Relaxed structures from a DFT study of an ordered monolayer of the thiol C6HF5S (R-SH → RS* + ½ H2, R = pentafluorophenyl) on bare Cu(111)

They can include metastable forms, forms that only their symmetry keeps from distorting, and reference structures, such as a clean host or a free molecule. Many lattices were held, and may come from another functional. Learned potentials proposed many of the starting structures, and made any amorphous part.

A slab (12 C, 40 Cu, 10 F and 2 S atoms), relaxed in rev-vdW-DF2 with the first 20 atoms held:
64
Lattice="-7.5525 4.3604 0 -5.035 -4.3604 0 0 0 30" pbc="T T F"
Cu -5.035 -2.907 1
Cu -8.811 -0.727 1
Cu -6.294 -0.727 1
Cu -3.776 -0.727 1
Cu -1.259 -0.727 1
Cu -10.07 1.453 1
Cu -7.552 1.453 1
Cu -5.035 1.453 1
Cu -2.518 1.453 1
Cu -6.294 3.634 1
Cu -7.553 -1.453 3.055
Cu -5.035 -1.453 3.055
Cu -2.518 -1.453 3.055
Cu -11.329 0.727 3.055
Cu -8.811 0.727 3.055
Cu -6.294 0.727 3.055
Cu -3.776 0.727 3.055
Cu -1.259 0.727 3.055
Cu -7.552 2.907 3.055
Cu -5.035 2.907 3.055
Cu -5.055 -4.341 5.15
Cu -8.831 -2.16 5.149
Cu -6.304 -2.171 5.127
Cu -10.081 0.01 5.127
Cu -5.053 -0.005 5.127
Cu -2.549 -0.001 5.149
Cu -8.83 2.175 5.127
Cu -6.325 2.179 5.149
Cu -3.791 -2.178 5.202
Cu -7.567 0.002 5.203
Cu -6.301 -0.732 7.249
Cu -1.293 -0.718 7.195
Cu -10.078 1.448 7.248
Cu -5.069 1.462 7.195
Cu -2.551 1.464 7.194
Cu -6.327 3.644 7.194
Cu -5.093 -2.97 7.271
Cu -8.868 -0.789 7.271
Cu -3.758 -0.659 7.272
Cu -7.534 1.521 7.271
S -4.924 -1.526 9.074
S -8.707 0.66 9.072
F -7.212 -2.935 10.379
C -5.967 -0.919 10.374
F -10.988 -0.75 10.383
F -4.844 1.166 10.373
C -9.743 1.264 10.379
F -8.616 3.348 10.38
C -6.957 -1.732 10.937
C -5.757 0.345 10.934
C -10.732 0.451 10.943
C -9.531 2.528 10.94
C -7.689 -1.319 12.046
C -6.48 0.775 12.043
C -2.699 -1.403 12.051
C -11.463 0.864 12.054
C -3.667 -2.239 12.603
F -8.631 -2.098 12.605
F -2.491 -0.198 12.61
C -7.448 -0.061 12.595
F -12.402 0.083 12.614
F -6.274 1.981 12.601
F -4.384 -1.823 13.665
F -8.166 0.356 13.656

A slab (12 C, 40 Cu, 10 F and 2 S atoms), relaxed in rev-vdW-DF2 with the first 20 atoms held:
64
Lattice="10.07 4.3604 0 -2.5175 4.3604 0 0 0 30" pbc="T T F"
Cu 0 1.453 1
Cu 2.518 1.453 1
Cu -1.259 3.634 1
Cu 1.259 3.634 1
Cu 3.776 3.634 1
Cu 6.294 3.634 1
Cu 2.518 5.814 1
Cu 5.035 5.814 1
Cu 7.553 5.814 1
Cu 6.294 7.994 1
Cu 1.259 0.727 3.055
Cu 0 2.907 3.055
Cu 2.517 2.907 3.055
Cu 5.035 2.907 3.055
Cu 1.259 5.087 3.055
Cu 3.776 5.087 3.055
Cu 6.294 5.087 3.055
Cu 8.811 5.087 3.055
Cu 5.035 7.267 3.055
Cu 7.553 7.267 3.055
Cu -1.257 2.198 5.124
Cu 1.257 2.197 5.148
Cu 3.778 2.185 5.116
Cu -0.001 4.361 5.14
Cu 2.516 4.368 5.143
Cu 7.548 4.37 5.123
Cu 3.781 6.551 5.122
Cu 5.051 4.37 5.164
Cu 10.064 4.367 5.175
Cu 6.277 6.56 5.15
Cu 7.533 5.853 7.149
Cu 0 1.46 7.195
Cu 2.542 1.484 7.185
Cu 3.795 3.62 7.205
Cu -1.287 3.684 7.246
Cu 2.517 5.835 7.196
Cu 4.994 5.754 7.239
Cu 6.3 3.633 7.259
Cu 1.34 3.698 7.267
Cu 6.294 8.07 7.251
S 0.023 3.063 8.995
S 5.153 7.207 9.066
F 7.801 5.665 10.162
C 6.719 3.552 10.389
F -2.366 4.34 10.359
C -0.084 3.71 10.641
C 6.941 4.862 10.829
F 3.057 5.851 10.757
C 5.82 2.772 11.127
F 2.18 3.098 11.07
C -1.276 4.233 11.15
C 1.007 3.614 11.514
C 6.303 5.375 11.953
C 5.184 3.262 12.263
F 6.536 6.646 12.353
C -1.386 4.647 12.473
C 5.42 4.574 12.677
C 0.915 4.017 12.841
F -0.035 0.792 12.934
F 4.36 2.472 12.978
C -0.287 4.539 13.324
F 1.974 3.913 13.665
F 4.803 5.068 13.765
F -0.382 4.942 14.602

A slab (12 C, 40 Cu, 10 F and 2 S atoms), relaxed in rev-vdW-DF2 with the first 20 atoms held:
64
Lattice="10.07 4.3604 0 -2.5175 4.3604 0 0 0 30" pbc="T T F"
Cu 0 1.453 1
Cu 2.518 1.453 1
Cu -1.259 3.634 1
Cu 1.259 3.634 1
Cu 3.776 3.634 1
Cu 6.294 3.634 1
Cu 2.518 5.814 1
Cu 5.035 5.814 1
Cu 7.553 5.814 1
Cu 6.294 7.994 1
Cu 1.259 0.727 3.055
Cu 0 2.907 3.055
Cu 2.517 2.907 3.055
Cu 5.035 2.907 3.055
Cu 1.259 5.087 3.055
Cu 3.776 5.087 3.055
Cu 6.294 5.087 3.055
Cu 8.811 5.087 3.055
Cu 5.035 7.267 3.055
Cu 7.553 7.267 3.055
Cu -1.252 2.192 5.12
Cu 1.261 2.18 5.139
Cu 3.78 2.191 5.121
Cu 0.012 4.374 5.146
Cu 2.515 4.359 5.139
Cu 7.557 4.359 5.134
Cu 3.785 6.542 5.126
Cu 6.285 6.553 5.137
Cu 5.04 4.383 5.156
Cu 10.055 4.372 5.169
Cu 7.572 5.811 7.144
Cu -0.044 1.466 7.245
Cu 2.602 1.458 7.209
Cu 3.801 3.64 7.205
Cu 6.287 3.633 7.19
Cu -1.257 3.657 7.168
Cu 1.291 3.668 7.243
Cu 2.537 5.827 7.195
Cu 5 5.797 7.293
Cu 6.291 8.01 7.29
S 1.259 2.208 8.999
S 6.035 6.659 9.14
F -1.278 3.522 10.077
F 8.824 5.072 10.276
C 5.112 7.381 10.472
C 1.005 3.014 10.555
F 3.893 5.364 10.842
C -0.232 3.54 10.937
C 7.913 4.315 10.925
F 3.26 2.554 11.159
C 4.189 6.634 11.214
C 2.043 3.049 11.492
C 7.292 4.854 12.046
C -0.434 4.073 12.205
C 6.099 2.783 12.359
F 7.575 6.113 12.448
F -1.64 4.58 12.55
C 1.858 3.566 12.769
C 6.38 4.087 12.769
C 0.612 4.084 13.127
F 2.741 6.384 13.086
F 2.869 3.577 13.657
F 5.782 4.601 13.858
F 0.425 4.609 14.35

A slab (6 C, 24 Cu, 5 F and 1 S atoms), relaxed in rev-vdW-DF2 with the first 12 atoms held:
36
Lattice="5.035 4.3604 0 -2.5175 4.3604 0 0 0 30" pbc="T T F"
Cu 0 1.453 1
Cu -1.259 3.634 1
Cu 1.259 3.634 1
Cu 3.776 3.634 1
Cu 0 5.814 1
Cu 2.518 5.814 1
Cu 0 2.907 3.055
Cu 2.518 2.907 3.055
Cu -1.259 5.087 3.055
Cu 1.259 5.087 3.055
Cu 3.776 5.087 3.055
Cu 2.518 7.267 3.055
Cu 1.265 2.198 5.135
Cu 0.016 4.358 5.131
Cu 2.525 4.353 5.145
Cu 5.028 4.359 5.142
Cu 3.775 6.535 5.132
Cu 1.27 6.55 5.154
Cu 0.022 1.471 7.18
Cu -1.249 3.633 7.194
Cu -0.007 5.808 7.163
Cu 2.542 5.82 7.219
Cu 3.829 3.641 7.289
Cu 1.229 3.672 7.285
S 2.533 3.706 9.177
F 0.051 0.763 10.021
C 2.702 5.138 10.214
F 0.349 5.218 10.579
C 3.959 5.644 10.574
C 1.586 5.679 10.867
C -0.925 2.287 11.525
C 1.715 6.688 11.818
F 0.302 2.72 11.871
C 2.979 7.18 12.142
F 3.144 2.84 12.428
F -1.93 3.81 13.046

A slab (6 C, 24 Cu, 5 F and 1 S atoms), relaxed in rev-vdW-DF2 with the first 12 atoms held:
36
Lattice="5.035 4.3604 0 -2.5175 4.3604 0 0 0 30" pbc="T T F"
Cu 0 1.453 1
Cu -1.259 3.634 1
Cu 1.259 3.634 1
Cu 3.776 3.634 1
Cu 0 5.814 1
Cu 2.518 5.814 1
Cu 0 2.907 3.055
Cu 2.518 2.907 3.055
Cu -1.259 5.087 3.055
Cu 1.259 5.087 3.055
Cu 3.776 5.087 3.055
Cu 2.518 7.267 3.055
Cu -1.253 2.176 5.106
Cu 1.27 2.183 5.146
Cu 2.504 4.343 5.142
Cu -2.509 4.358 5.106
Cu 1.245 6.531 5.144
Cu 0.021 4.372 5.199
Cu -0.011 1.434 7.161
Cu -1.279 3.615 7.161
Cu 3.807 3.649 7.165
Cu 2.519 5.807 7.173
Cu 1.234 3.64 7.323
Cu -0.006 5.81 7.348
S 2.063 2.722 9.267
F -0.992 3.226 9.604
C 0.899 1.961 10.377
C -0.466 2.257 10.412
C -1.171 5.414 11.349
C 3.685 6.017 11.299
F 2.384 6.366 11.285
F 0.131 5.057 11.393
C 4.159 5.106 12.238
C 0.488 0.466 12.274
F 3.315 4.519 13.105
F -1.549 3.957 13.189

A slab (6 C, 24 Cu, 5 F and 1 S atoms), relaxed in rev-vdW-DF2 with the first 12 atoms held:
36
Lattice="5.035 4.3604 0 -2.5175 4.3604 0 0 0 30" pbc="T T F"
Cu 0 1.453 1
Cu -1.259 3.634 1
Cu 1.259 3.634 1
Cu 3.776 3.634 1
Cu 0 5.814 1
Cu 2.518 5.814 1
Cu 0 2.907 3.055
Cu 2.518 2.907 3.055
Cu -1.259 5.087 3.055
Cu 1.259 5.087 3.055
Cu 3.776 5.087 3.055
Cu 2.518 7.267 3.055
Cu -1.255 2.182 5.112
Cu 1.266 2.181 5.123
Cu 2.518 4.359 5.129
Cu 5.031 4.358 5.146
Cu 0.021 4.366 5.177
Cu 1.248 6.548 5.155
Cu -0.006 1.474 7.185
Cu -1.25 3.622 7.205
Cu 2.525 5.849 7.168
Cu 1.283 3.626 7.264
Cu 3.811 3.711 7.251
Cu -0.032 5.751 7.265
S 2.781 2.771 9.082
F 2.726 5.538 10.228
C 1.633 3.425 10.267
F 0.516 1.327 10.451
C 1.79 4.723 10.768
C 0.667 2.608 10.869
C 1.006 5.2 11.813
C -0.116 3.061 11.926
F 1.151 6.463 12.268
C 0.048 4.367 12.391
F -1.006 2.248 12.525
F -0.727 4.83 13.39

A slab (6 C, 28 Cu, 5 F and 1 S atoms), relaxed in rev-vdW-DF2 with the first 14 atoms held:
40
Lattice="5.035 4.3604 0 -6.2938 2.1802 0 0 0 30" pbc="T T F"
Cu -2.518 1.453 1
Cu 0 1.453 1
Cu -3.776 3.634 1
Cu -1.259 3.634 1
Cu 1.259 3.634 1
Cu 3.776 3.634 1
Cu 0 5.814 1
Cu -1.259 0.727 3.055
Cu -5.035 2.907 3.055
Cu -2.518 2.907 3.055
Cu 0 2.907 3.055
Cu 2.517 2.907 3.055
Cu -1.259 5.087 3.055
Cu 1.259 5.087 3.055
Cu -3.777 2.166 5.117
Cu 1.252 2.165 5.148
Cu -0.004 4.34 5.142
Cu 2.508 4.332 5.131
Cu -0.002 0.007 5.16
Cu -1.252 2.166 5.16
Cu -2.493 4.335 5.155
Cu -2.544 1.408 7.175
Cu -3.754 3.596 7.184
Cu 1.274 3.612 7.24
Cu 3.767 3.615 7.206
Cu 0.004 5.8 7.195
Cu 0.02 1.401 7.306
Cu -1.259 3.649 7.31
S -0.502 2.578 9.211
F -4.133 3.487 9.913
C 0.879 3.315 10.063
F -0.252 5.403 10.284
C 2.005 2.556 10.417
C 0.792 4.606 10.606
C 2.976 3.029 11.294
C 1.745 5.094 11.496
F -2.286 4.429 11.664
C 2.849 4.309 11.831
F -3.44 1.939 12.076
F 3.776 4.778 12.686

A slab (6 C, 28 Cu, 5 F and 1 S atoms), relaxed in rev-vdW-DF2 with the first 14 atoms held:
40
Lattice="5.035 4.3604 0 -6.2938 2.1802 0 0 0 30" pbc="T T F"
Cu -2.518 1.453 1
Cu 0 1.453 1
Cu -3.776 3.634 1
Cu -1.259 3.634 1
Cu 1.259 3.634 1
Cu 3.776 3.634 1
Cu 0 5.814 1
Cu -1.259 0.727 3.055
Cu -5.035 2.907 3.055
Cu -2.518 2.907 3.055
Cu 0 2.907 3.055
Cu 2.517 2.907 3.055
Cu -1.259 5.087 3.055
Cu 1.259 5.087 3.055
Cu -3.77 2.167 5.136
Cu 1.244 2.162 5.146
Cu -0.019 4.34 5.142
Cu 2.52 4.351 5.126
Cu -0.004 0.004 5.156
Cu -1.258 2.168 5.162
Cu -2.504 4.339 5.15
Cu -2.544 1.425 7.228
Cu -3.802 3.618 7.192
Cu 1.279 3.634 7.18
Cu 3.767 3.608 7.199
Cu -0.004 5.791 7.205
Cu -0.005 1.4 7.31
Cu -1.287 3.636 7.306
S -0.719 2.474 9.213
F -3.399 3.702 9.925
C -2.085 1.714 10.064
F 4.11 4.001 10.261
C -3.217 2.457 10.434
C 3.063 4.784 10.605
C -4.163 1.974 11.331
C 2.136 4.287 11.517
F -5.201 2.739 11.714
C 1.03 5.06 11.873
F 2.312 3.084 12.095
F 0.13 4.585 12.753

A slab (6 C, 28 Cu, 5 F and 1 S atoms), relaxed in rev-vdW-DF2 with the first 14 atoms held:
40
Lattice="5.035 4.3604 0 -6.2938 2.1802 0 0 0 30" pbc="T T F"
Cu -2.518 1.453 1
Cu 0 1.453 1
Cu -3.776 3.634 1
Cu -1.259 3.634 1
Cu 1.259 3.634 1
Cu 3.776 3.634 1
Cu 0 5.814 1
Cu -1.259 0.727 3.055
Cu -5.035 2.907 3.055
Cu -2.518 2.907 3.055
Cu 0 2.907 3.055
Cu 2.517 2.907 3.055
Cu -1.259 5.087 3.055
Cu 1.259 5.087 3.055
Cu -3.77 2.165 5.134
Cu 1.244 2.161 5.148
Cu -0.017 4.336 5.142
Cu 2.522 4.348 5.125
Cu -0.002 0.001 5.158
Cu -1.255 2.166 5.164
Cu -2.503 4.335 5.152
Cu -2.538 1.42 7.226
Cu -3.793 3.609 7.192
Cu 1.287 3.627 7.182
Cu 3.77 3.601 7.203
Cu 0.003 5.787 7.207
Cu 0 1.395 7.317
Cu -1.28 3.63 7.305
S -0.644 2.524 9.22
F -3.308 3.769 9.953
C -2.003 1.777 10.097
F 4.182 4.058 10.3
C -3.131 2.526 10.463
C 3.138 4.848 10.639
C -4.085 2.045 11.354
C 2.201 4.351 11.541
F -5.12 2.816 11.735
C 1.097 5.128 11.893
F 2.366 3.145 12.115
F 0.189 4.654 12.765
